Relaxed surfaces of TiTaC2 (R-3m)

Miller indices refer to the conventional cell with roughly a = 3.1 Å, c = 15.2 Å. A slab's termination, or an adsorbate's site, needn't be the most stable one. Unless it was free, the lattice is the bulk crystal's, which may come from another functional.

A (10-14) slab with Cl added as an adsorbate (C16ClTa8Ti8), relaxed in RPBE with the first 16 atoms held:
33
Lattice="-6.2745 0 0 -3.1372 -6.2609 0 0 0 21.5669" pbc="T T F"
C -6.274 -3.131 6.168
C -3.137 -3.131 6.168
C -6.274 -0.007 6.174
C -3.137 -0.007 6.174
Ta -7.843 -4.713 6.324
Ta -4.706 -4.713 6.324
Ti -4.706 -1.559 6.321
Ti -1.569 -1.559 6.321
C -7.843 -4.714 8.396
C -4.706 -4.714 8.396
C -4.706 -1.541 8.39
C -1.569 -1.541 8.39
Ta -6.274 -3.112 8.46
Ta -3.137 -3.112 8.46
Ti -6.274 -0.015 8.471
Ti -3.137 -0.015 8.471
Ti -7.824 -4.698 10.613
Ti -4.725 -4.698 10.613
Ta -4.688 -1.55 10.624
Ta -1.587 -1.55 10.624
C -6.274 -6.24 10.68
C -3.137 -6.234 10.668
C -6.274 -3.145 10.669
C -3.137 -3.139 10.669
Ta -3.137 -6.236 12.748
Ti -6.274 -3.122 12.741
Ti -3.137 -3.143 12.741
C -7.855 -4.674 12.868
C -4.694 -4.674 12.868
C -4.72 -1.573 12.878
C -1.554 -1.573 12.878
Ta -6.274 -6.242 12.998
Cl -6.274 -6.245 15.401

A (10-14) slab with Cl added as an adsorbate (C16ClTa8Ti8), relaxed in RPBE with the first 16 atoms held:
33
Lattice="-6.2745 0 0 -3.1372 -6.2609 0 0 0 21.5669" pbc="T T F"
C -6.274 -3.131 6.168
C -3.137 -3.131 6.168
C -6.274 -0.007 6.174
C -3.137 -0.007 6.174
Ta -7.843 -4.713 6.324
Ta -4.706 -4.713 6.324
Ti -4.706 -1.559 6.321
Ti -1.569 -1.559 6.321
C -7.843 -4.714 8.396
C -4.706 -4.714 8.396
C -4.706 -1.541 8.39
C -1.569 -1.541 8.39
Ta -6.274 -3.112 8.46
Ta -3.137 -3.112 8.46
Ti -6.274 -0.015 8.471
Ti -3.137 -0.015 8.471
Ti -7.855 -4.662 10.607
Ti -4.694 -4.662 10.607
Ta -4.694 -1.584 10.623
Ta -1.581 -1.584 10.623
C -6.274 -6.236 10.662
C -3.137 -6.232 10.662
C -6.274 -3.143 10.681
C -3.137 -3.139 10.686
Ta -6.274 -6.218 12.742
Ta -3.137 -6.232 12.742
Ti -6.274 -3.121 12.762
C -7.832 -4.685 12.877
C -4.717 -4.685 12.877
C -4.72 -1.532 12.884
C -1.555 -1.532 12.884
Ti -3.137 -3.117 13.044
Cl -3.137 -3.12 15.366
